Relaxed structures from a DFT study of Cu on Al's site at the intrinsic stacking fault on (111) in Al (Fm-3m)

They can include metastable forms, forms that only their symmetry keeps from distorting, and reference structures, such as a clean host or a free molecule. Many lattices were held, and may come from another functional. Learned potentials proposed many of the starting structures, and made any amorphous part.

A periodic cell with the fault and a point defect at one site (131 Al and 1 Cu atoms), relaxed in r2SCAN:
132
Lattice="8.4618 -4.8854 0 0 9.7708 0 0 0 25.3872" pbc="T T T"
Al 5.641 -3.256 2.286
Al 8.46 -3.256 2.286
Al 4.232 -0.815 2.287
Al 7.051 -0.815 2.286
Al 2.822 1.629 2.286
Al 5.641 1.629 2.286
Al 1.41 4.073 2.287
Al 4.231 4.071 2.286
Al 7.05 4.07 2.287
Al 0.001 6.514 2.286
Al 2.82 6.514 2.286
Al 1.41 8.955 2.286
Al 2.822 -1.629 4.594
Al 5.641 -1.628 4.594
Al 1.41 0.814 4.597
Al 4.232 0.814 4.594
Al 7.051 0.814 4.591
Al 0 3.258 4.594
Al 2.821 3.258 4.594
Al 5.641 3.257 4.594
Al 8.46 3.256 4.594
Al 1.41 5.699 4.594
Al 4.231 5.7 4.591
Al 7.05 5.699 4.594
Al 7.053 -2.444 6.906
Al 0 0 6.914
Al 2.821 0 6.914
Al 5.642 0.001 6.904
Al 8.461 0.001 6.904
Al 1.41 2.443 6.914
Al 4.229 2.442 6.906
Al 7.051 2.441 6.904
Al 2.822 4.886 6.904
Al 5.64 4.886 6.904
Al 1.41 7.33 6.906
Al 4.231 7.327 6.904
Al 5.651 -3.262 9.208
Al 1.41 -0.795 9.227
Al 4.239 -0.819 9.199
Al 7.061 -0.82 9.208
Al 0.017 1.619 9.227
Al 2.804 1.619 9.227
Al 5.631 1.623 9.208
Al 1.41 4.081 9.199
Al 4.221 4.065 9.208
Al 7.043 4.066 9.199
Al 0 6.525 9.208
Al 2.82 6.525 9.208
Cu 1.41 0.814 11.424
Al 7.09 -4.076 11.507
Al 2.805 -1.593 11.507
Al 5.641 -1.629 11.509
Al 4.192 0.81 11.507
Al 7.051 0.814 11.51
Al 0.023 3.226 11.507
Al 2.798 3.226 11.507
Al 5.641 3.257 11.509
Al 1.41 5.7 11.509
Al 4.231 5.7 11.51
Al 0.015 8.178 11.507
Al 5.648 -3.261 13.82
Al 1.41 -0.792 13.793
Al 4.233 -0.816 13.828
Al 7.058 -0.818 13.82
Al 0.019 1.617 13.793
Al 2.801 1.617 13.793
Al 5.635 1.625 13.82
Al 1.41 4.074 13.828
Al 4.224 4.067 13.82
Al 7.049 4.07 13.828
Al 0 6.522 13.82
Al 2.821 6.522 13.82
Al 7.054 -4.07 16.134
Al 2.818 -1.627 16.134
Al 5.643 -1.629 16.134
Al 1.41 0.814 16.122
Al 4.229 0.815 16.134
Al 7.051 0.814 16.134
Al 0 3.254 16.134
Al 2.82 3.254 16.134
Al 5.639 3.256 16.134
Al 1.41 5.702 16.134
Al 4.231 5.7 16.134
Al 0.002 8.144 16.134
Al 4.231 -2.443 18.436
Al 7.05 -2.442 18.438
Al 2.822 -0.001 18.438
Al 5.641 0 18.436
Al 1.41 2.444 18.438
Al 4.232 2.443 18.438
Al 7.051 2.443 18.436
Al 0 4.885 18.436
Al 2.82 4.885 18.436
Al 5.641 4.885 18.436
Al 8.461 4.885 18.438
Al 1.41 7.327 18.438
Al 5.641 -3.257 20.748
Al 8.46 -3.256 20.749
Al 4.231 -0.815 20.747
Al 7.051 -0.814 20.748
Al 2.823 1.63 20.749
Al 5.642 1.629 20.748
Al 1.41 4.072 20.747
Al 4.231 4.072 20.748
Al 7.051 4.071 20.747
Al 0 6.513 20.748
Al 2.821 6.513 20.748
Al 1.41 8.954 20.749
Al 2.822 -1.629 23.055
Al 5.641 -1.628 23.055
Al 1.41 0.814 23.057
Al 4.232 0.814 23.055
Al 7.051 0.814 23.056
Al 0 3.258 23.055
Al 2.821 3.258 23.055
Al 5.642 3.257 23.055
Al 8.461 3.256 23.055
Al 1.41 5.699 23.055
Al 4.231 5.7 23.056
Al 7.05 5.699 23.055
Al 4.231 -2.442 25.366
Al 7.052 -2.443 25.364
Al 2.822 -0.001 25.363
Al 5.64 0 25.366
Al 1.41 2.445 25.363
Al 4.23 2.442 25.364
Al 7.052 2.444 25.366
Al 0.001 4.885 25.366
Al 2.82 4.885 25.366
Al 5.642 4.885 25.366
Al 8.46 4.884 25.363
Al 1.41 7.329 25.364

A periodic cell with the fault and a point defect at one site (131 Al and 1 Cu atoms), relaxed in r2SCAN:
132
Lattice="8.4618 -4.8854 0 0 9.7708 0 0 0 25.3872" pbc="T T T"
Al 5.641 -3.257 2.285
Al 8.461 -3.257 2.289
Al 4.232 -0.815 2.289
Al 7.052 -0.814 2.288
Al 2.821 1.628 2.293
Al 5.642 1.628 2.289
Al 1.41 4.072 2.289
Al 4.231 4.072 2.289
Al 7.051 4.071 2.288
Al 0 6.514 2.285
Al 2.821 6.514 2.288
Al 1.409 8.956 2.289
Al 7.05 -4.071 4.594
Al 2.821 -1.624 4.598
Al 5.642 -1.629 4.594
Al 1.411 0.815 4.607
Al 4.23 0.815 4.607
Al 7.053 0.814 4.594
Al 0.003 3.255 4.598
Al 2.821 3.256 4.607
Al 5.638 3.255 4.598
Al 1.41 5.701 4.594
Al 4.231 5.701 4.594
Al -0.001 8.141 4.594
Al 4.231 -2.431 6.906
Al 7.062 -2.448 6.906
Al 2.821 0.022 6.927
Al 5.65 -0.005 6.9
Al 1.429 2.432 6.927
Al 4.212 2.432 6.927
Al 7.041 2.437 6.906
Al 0.01 4.879 6.906
Al 2.821 4.896 6.9
Al 5.631 4.879 6.906
Al 8.453 4.88 6.9
Al 1.411 7.34 6.906
Cu 2.821 1.628 9.126
Al 5.641 -3.257 9.197
Al 1.43 -0.777 9.195
Al 4.211 -0.777 9.195
Al 7.055 -0.816 9.196
Al 0.042 1.627 9.195
Al 5.599 1.627 9.195
Al 1.432 4.035 9.195
Al 4.209 4.035 9.195
Al 7.048 4.069 9.196
Al 0 6.514 9.197
Al 2.821 6.517 9.196
Al 7.059 -4.067 11.497
Al 5.634 -1.624 11.497
Al 8.459 -1.627 11.505
Al 1.432 0.827 11.468
Al 4.21 0.827 11.468
Al 7.044 0.818 11.497
Al 2.821 3.232 11.468
Al 5.644 3.259 11.505
Al 1.411 5.691 11.497
Al 4.231 5.691 11.497
Al 0.007 8.147 11.497
Al 2.821 8.139 11.505
Al 5.641 -3.257 13.824
Al 1.411 -0.811 13.823
Al 4.231 -0.811 13.823
Al 7.05 -0.814 13.824
Al 0.003 1.627 13.823
Al 2.821 1.628 13.81
Al 5.638 1.627 13.823
Al 1.413 4.069 13.823
Al 4.228 4.069 13.823
Al 7.053 4.072 13.824
Al 0 6.514 13.824
Al 2.821 6.512 13.824
Al 7.052 -4.071 16.138
Al 5.641 -1.628 16.138
Al 8.461 -1.628 16.138
Al 1.409 0.814 16.14
Al 4.232 0.814 16.14
Al 7.051 0.814 16.138
Al 2.821 3.258 16.14
Al 5.642 3.257 16.138
Al 1.41 5.699 16.138
Al 4.231 5.699 16.138
Al 0.001 8.143 16.138
Al 2.821 8.141 16.138
Al 4.231 -2.443 18.439
Al 7.051 -2.442 18.439
Al -0.001 0 18.439
Al 2.821 -0.003 18.44
Al 5.642 0 18.439
Al 1.408 2.444 18.44
Al 4.233 2.444 18.44
Al 7.052 2.443 18.439
Al 0 4.885 18.439
Al 2.821 4.886 18.439
Al 5.642 4.885 18.439
Al 1.41 7.328 18.439
Al 8.461 -3.257 20.75
Al 4.232 -0.815 20.75
Al 5.642 1.628 20.75
Al 1.41 4.072 20.75
Al 4.231 4.072 20.75
Al 1.409 8.956 20.75
Al 5.641 -3.257 20.751
Al 7.051 -0.814 20.75
Al 2.821 1.628 20.751
Al 7.052 4.071 20.75
Al 0 6.514 20.751
Al 2.821 6.514 20.75
Al 7.052 -4.072 23.059
Al 2.821 -1.628 23.057
Al 5.641 -1.628 23.059
Al 1.408 0.813 23.057
Al 4.233 0.813 23.057
Al 7.051 0.814 23.059
Al 0.001 3.257 23.057
Al 2.821 3.259 23.057
Al 5.641 3.257 23.057
Al 1.411 5.699 23.059
Al 4.23 5.699 23.059
Al 0 8.143 23.059
Al 4.23 -2.442 25.367
Al 7.052 -2.442 25.367
Al 2.821 -0.002 25.367
Al 5.642 -0.001 25.369
Al 1.409 2.444 25.367
Al 4.232 2.444 25.367
Al 7.051 2.443 25.367
Al 0 4.885 25.367
Al 2.821 4.886 25.369
Al 5.641 4.885 25.367
Al 8.461 4.885 25.369
Al 1.411 7.328 25.367

A periodic cell with the fault and a point defect at one site (131 Al and 1 Cu atoms), relaxed in r2SCAN:
132
Lattice="8.4618 -4.8854 0 0 9.7708 0 0 0 25.3872" pbc="T T T"
Al 5.645 -3.259 2.294
Al 1.41 -0.814 2.303
Al 4.232 -0.815 2.29
Al 7.052 -0.813 2.29
Al 0 1.628 2.303
Al 2.817 1.626 2.294
Al 5.64 1.628 2.29
Al 1.41 4.072 2.29
Al 4.23 4.07 2.29
Al 7.052 4.071 2.303
Al 0 6.519 2.294
Al 2.822 6.513 2.29
Al 7.071 -4.083 4.625
Al 2.828 -1.633 4.592
Al 5.65 -1.634 4.597
Al 1.391 0.803 4.625
Al 4.222 0.809 4.597
Al 7.052 0.825 4.597
Al 0 3.266 4.592
Al 2.812 3.251 4.597
Al 5.633 3.252 4.592
Al 1.41 5.71 4.597
Al 4.24 5.695 4.597
Al 0 8.165 4.625
Al 7.071 -2.477 6.895
Al 4.231 -2.443 6.895
Cu 0 0 6.889
Al 2.781 0 6.895
Al 5.641 0 6.895
Al 1.391 2.408 6.895
Al 4.231 2.443 6.895
Al 7.072 2.477 6.895
Al 0 4.886 6.895
Al 2.821 4.885 6.895
Al 5.681 4.886 6.895
Al 1.39 7.362 6.895
Al 5.636 -3.254 9.188
Al 1.391 -0.803 9.152
Al 4.221 -0.81 9.183
Al 7.052 -0.825 9.183
Al 0 1.606 9.152
Al 2.826 1.631 9.188
Al 5.65 1.635 9.183
Al 1.409 4.061 9.183
Al 4.24 4.075 9.183
Al 7.071 4.083 9.152
Al 0 6.508 9.188
Al 2.812 6.52 9.183
Al 7.052 -4.071 11.486
Al 2.816 -1.626 11.493
Al 5.642 -1.627 11.498
Al 1.41 0.814 11.486
Al 4.232 0.813 11.498
Al 7.05 0.814 11.498
Al 0 3.252 11.493
Al 2.82 3.258 11.498
Al 5.645 3.259 11.493
Al 1.411 5.7 11.498
Al 4.23 5.699 11.498
Al 0 8.143 11.486
Al 5.64 -3.256 13.825
Al 1.413 -0.816 13.825
Al 4.231 -0.814 13.825
Al 7.051 -0.815 13.825
Al 0 1.632 13.825
Al 2.822 1.629 13.825
Al 5.641 1.629 13.825
Al 1.41 4.071 13.825
Al 4.231 4.071 13.825
Al 7.049 4.07 13.825
Al 0 6.513 13.825
Al 2.82 6.514 13.825
Al 7.049 -4.07 16.14
Al 2.821 -1.629 16.139
Al 5.641 -1.629 16.139
Al 1.413 0.816 16.14
Al 4.231 0.815 16.139
Al 7.052 0.814 16.139
Al 0 3.258 16.139
Al 2.821 3.257 16.139
Al 5.64 3.257 16.139
Al 1.41 5.699 16.139
Al 4.231 5.7 16.139
Al 0 8.14 16.14
Al 4.231 -2.443 18.441
Al 7.051 -2.442 18.441
Al 0 0 18.442
Al 2.822 0 18.441
Al 5.641 0 18.442
Al 1.411 2.444 18.441
Al 4.231 2.443 18.441
Al 7.051 2.442 18.441
Al 0 4.885 18.441
Al 2.821 4.885 18.442
Al 5.64 4.885 18.441
Al 1.411 7.327 18.441
Al 5.642 -3.257 20.753
Al 1.412 -0.815 20.752
Al 4.23 -0.814 20.755
Al 7.052 -0.815 20.755
Al 0 1.631 20.752
Al 2.82 1.628 20.753
Al 5.642 1.629 20.755
Al 1.41 4.07 20.755
Al 4.232 4.071 20.755
Al 7.05 4.07 20.752
Al 0 6.515 20.753
Al 2.82 6.515 20.755
Al 7.049 -4.07 23.062
Al 2.822 -1.63 23.063
Al 5.641 -1.629 23.062
Al 1.413 0.816 23.062
Al 4.23 0.815 23.062
Al 7.052 0.814 23.062
Al 0 3.259 23.063
Al 2.821 3.256 23.062
Al 5.639 3.256 23.063
Al 1.41 5.7 23.062
Al 4.231 5.7 23.062
Al 0 8.139 23.062
Al 4.231 -2.443 25.369
Al 7.051 -2.441 25.371
Al 0 0 25.375
Al 2.822 -0.001 25.371
Al 5.641 0 25.367
Al 1.411 2.445 25.371
Al 4.231 2.443 25.369
Al 7.05 2.441 25.371
Al 0 4.886 25.369
Al 2.821 4.885 25.367
Al 5.639 4.885 25.371
Al 1.412 7.327 25.371

A periodic cell with the fault and a point defect at one site (131 Al and 1 Cu atoms), relaxed in r2SCAN:
132
Lattice="8.4618 -4.8854 0 0 9.7708 0 0 0 25.3872" pbc="T T T"
Al 2.821 0.023 0.015
Al 1.43 2.431 0.015
Al 4.211 2.431 0.015
Al 5.641 -3.257 2.281
Al 1.43 -0.78 2.281
Al 4.211 -0.78 2.281
Al 7.051 -0.814 2.281
Al 0.04 1.629 2.281
Cu 2.821 1.628 2.283
Al 5.602 1.629 2.281
Al 1.43 4.037 2.281
Al 4.211 4.037 2.281
Al 7.051 4.071 2.281
Al 0 6.514 2.281
Al 2.821 6.514 2.281
Al 1.43 0.825 4.546
Al 4.212 0.825 4.546
Al 2.821 3.235 4.546
Al 7.06 -4.067 4.574
Al 5.633 -1.623 4.574
Al 8.455 -1.624 4.58
Al 7.043 0.819 4.574
Al 5.648 3.261 4.58
Al 1.411 5.69 4.574
Al 4.23 5.69 4.574
Al 0.008 8.148 4.574
Al 2.821 8.134 4.58
Al 7.05 -2.442 6.886
Al 0.004 0.002 6.882
Al 2.821 0 6.874
Al 5.637 0.002 6.882
Al 8.46 0 6.886
Al 1.41 2.443 6.874
Al 4.231 2.443 6.874
Al 7.053 2.444 6.886
Al 2.821 4.88 6.882
Al 5.643 4.886 6.886
Al 1.411 7.327 6.886
Al 4.23 7.327 6.886
Al 5.641 -3.257 9.189
Al 8.46 -3.256 9.185
Al 4.231 -0.816 9.185
Al 7.051 -0.814 9.187
Al 2.821 1.628 9.182
Al 5.643 1.629 9.185
Al 1.409 4.073 9.185
Al 4.232 4.073 9.185
Al 7.052 4.071 9.187
Al 0 6.514 9.189
Al 2.821 6.513 9.187
Al 1.41 8.955 9.185
Al 7.052 -4.072 11.501
Al 5.642 -1.628 11.501
Al 8.461 -1.628 11.501
Al 1.407 0.812 11.5
Al 4.234 0.812 11.5
Al 7.051 0.814 11.501
Al 2.821 3.261 11.5
Al 5.642 3.257 11.501
Al 1.411 5.7 11.501
Al 4.23 5.7 11.501
Al -0.001 8.143 11.501
Al 2.821 8.141 11.501
Al 5.641 -3.257 13.831
Al 1.41 -0.815 13.829
Al 4.231 -0.815 13.829
Al 7.052 -0.814 13.83
Al 0 1.629 13.829
Al 2.821 1.628 13.831
Al 5.641 1.629 13.829
Al 1.41 4.071 13.829
Al 4.231 4.071 13.829
Al 7.051 4.071 13.83
Al 0 6.514 13.831
Al 2.821 6.514 13.83
Al 7.052 -4.072 16.147
Al 2.821 -1.628 16.145
Al 5.641 -1.628 16.147
Al 1.409 0.813 16.144
Al 4.232 0.813 16.144
Al 7.051 0.814 16.147
Al 0.001 3.257 16.145
Al 2.821 3.259 16.144
Al 5.641 3.257 16.145
Al 1.411 5.699 16.147
Al 4.23 5.699 16.147
Al 0 8.143 16.147
Al 4.23 -2.442 18.449
Al 7.052 -2.442 18.449
Al 2.821 -0.003 18.449
Al 1.408 2.444 18.449
Al 4.233 2.444 18.449
Al 7.051 2.443 18.449
Al 0 4.885 18.449
Al 5.641 4.885 18.449
Al 1.411 7.328 18.449
Al 5.643 -0.001 18.45
Al 2.821 4.888 18.45
Al 8.46 4.884 18.45
Al 5.641 -3.257 20.758
Al 8.46 -3.258 20.762
Al 4.233 -0.815 20.762
Al 7.052 -0.815 20.76
Al 2.821 1.628 20.765
Al 5.643 1.627 20.762
Al 1.41 4.073 20.762
Al 4.231 4.073 20.762
Al 7.051 4.071 20.76
Al 0 6.514 20.758
Al 2.821 6.515 20.76
Al 1.409 8.956 20.762
Al 2.821 -1.623 23.07
Al 5.643 -1.629 23.065
Al 1.411 0.815 23.078
Al 4.23 0.815 23.078
Al 7.052 0.813 23.065
Al 0.005 3.254 23.07
Al 2.821 3.256 23.078
Al 5.636 3.254 23.07
Al 8.46 3.257 23.065
Al 1.411 5.701 23.065
Al 4.23 5.701 23.065
Al 7.05 5.699 23.065
Al 4.23 -2.433 25.373
Al 7.06 -2.447 25.373
Al 5.648 -0.004 25.367
Al 7.043 2.438 25.373
Al 0.008 4.88 25.373
Al 2.821 4.894 25.367
Al 5.633 4.88 25.373
Al 8.455 4.881 25.367
Al 1.411 7.338 25.373

A periodic cell with the fault and a point defect at one site (131 Al and 1 Cu atoms), relaxed in r2SCAN:
132
Lattice="8.4618 -4.8854 0 0 9.7708 0 0 0 25.3872" pbc="T T T"
Al 1.39 -0.803 2.243
Al 0 1.605 2.243
Al 7.071 4.083 2.243
Al 5.634 -3.253 2.276
Al 4.222 -0.81 2.271
Al 7.052 -0.824 2.271
Al 2.827 1.632 2.276
Al 5.65 1.634 2.271
Al 1.41 4.061 2.271
Al 4.24 4.076 2.271
Al 0 6.506 2.276
Al 2.812 6.519 2.271
Al 7.052 -4.071 4.565
Al 2.816 -1.626 4.573
Al 5.639 -1.628 4.577
Al 1.41 0.814 4.565
Al 4.232 0.816 4.577
Al 7.052 0.813 4.577
Al 0 3.251 4.573
Al 2.822 3.257 4.577
Al 5.646 3.26 4.573
Al 1.41 5.698 4.577
Al 4.23 5.701 4.577
Al 0 8.143 4.565
Al 4.23 -2.442 6.888
Al 7.05 -2.441 6.886
Al 0 0 6.882
Al 2.823 0.001 6.886
Al 5.641 0 6.889
Al 1.412 2.444 6.886
Al 4.232 2.443 6.888
Al 7.051 2.441 6.886
Al 0 4.885 6.888
Al 2.821 4.885 6.889
Al 5.639 4.886 6.886
Al 1.411 7.326 6.886
Al 5.639 -3.256 9.187
Al 1.413 -0.816 9.188
Al 4.231 -0.815 9.188
Al 7.052 -0.814 9.188
Al 0 1.632 9.188
Al 2.822 1.63 9.187
Al 5.641 1.629 9.188
Al 1.41 4.071 9.188
Al 4.231 4.071 9.188
Al 7.049 4.069 9.188
Al 0 6.512 9.187
Al 2.821 6.514 9.188
Al 7.05 -4.07 11.505
Al 2.82 -1.628 11.505
Al 5.641 -1.629 11.504
Al 1.412 0.815 11.505
Al 4.23 0.815 11.504
Al 7.052 0.814 11.504
Al 0 3.257 11.505
Al 2.821 3.256 11.504
Al 5.642 3.257 11.505
Al 1.41 5.7 11.504
Al 4.231 5.7 11.504
Al 0 8.141 11.505
Al 5.642 -3.257 13.833
Al 1.412 -0.815 13.833
Al 4.23 -0.815 13.834
Al 7.052 -0.814 13.834
Al 0 1.63 13.833
Al 2.82 1.628 13.833
Al 5.641 1.629 13.834
Al 1.41 4.071 13.834
Al 4.231 4.071 13.834
Al 7.05 4.07 13.833
Al 0 6.514 13.833
Al 2.821 6.514 13.834
Al 5.641 -1.629 16.15
Al 4.231 0.815 16.15
Al 7.052 0.814 16.15
Al 2.821 3.256 16.15
Al 1.41 5.7 16.15
Al 4.231 5.7 16.15
Al 7.049 -4.069 16.15
Al 2.822 -1.63 16.151
Al 1.413 0.816 16.15
Al 0 3.259 16.151
Al 5.639 3.256 16.151
Al 0 8.139 16.15
Al 5.641 0 18.449
Al 2.821 4.885 18.449
Al 4.232 -2.443 18.45
Al 7.051 -2.441 18.452
Al 0 0 18.455
Al 2.823 -0.001 18.452
Al 1.411 2.445 18.452
Al 4.23 2.442 18.45
Al 7.05 2.441 18.452
Al 0 4.886 18.45
Al 5.639 4.885 18.452
Al 1.412 7.327 18.452
Al 5.646 -3.26 20.765
Al 1.41 -0.814 20.773
Al 4.232 -0.816 20.761
Al 7.052 -0.813 20.761
Al 0 1.628 20.773
Al 2.816 1.626 20.765
Al 5.639 1.628 20.761
Al 1.41 4.073 20.761
Al 4.23 4.07 20.761
Al 7.052 4.071 20.773
Al 0 6.52 20.765
Al 2.822 6.514 20.761
Al 7.071 -4.083 23.095
Al 2.827 -1.632 23.062
Al 5.65 -1.634 23.067
Al 1.39 0.803 23.095
Al 4.222 0.81 23.067
Al 7.052 0.824 23.067
Al 0 3.265 23.062
Al 2.812 3.251 23.067
Al 5.634 3.253 23.062
Al 1.41 5.71 23.067
Al 4.24 5.695 23.067
Al 0 8.165 23.095
Al 7.072 -2.477 25.363
Al 4.231 -2.443 25.363
Cu 0 0 25.363
Al 2.781 0 25.363
Al 5.641 0 25.363
Al 1.39 2.408 25.363
Al 4.231 2.443 25.363
Al 7.072 2.477 25.363
Al 0 4.885 25.363
Al 2.821 4.885 25.363
Al 5.681 4.885 25.363
Al 1.39 7.363 25.363
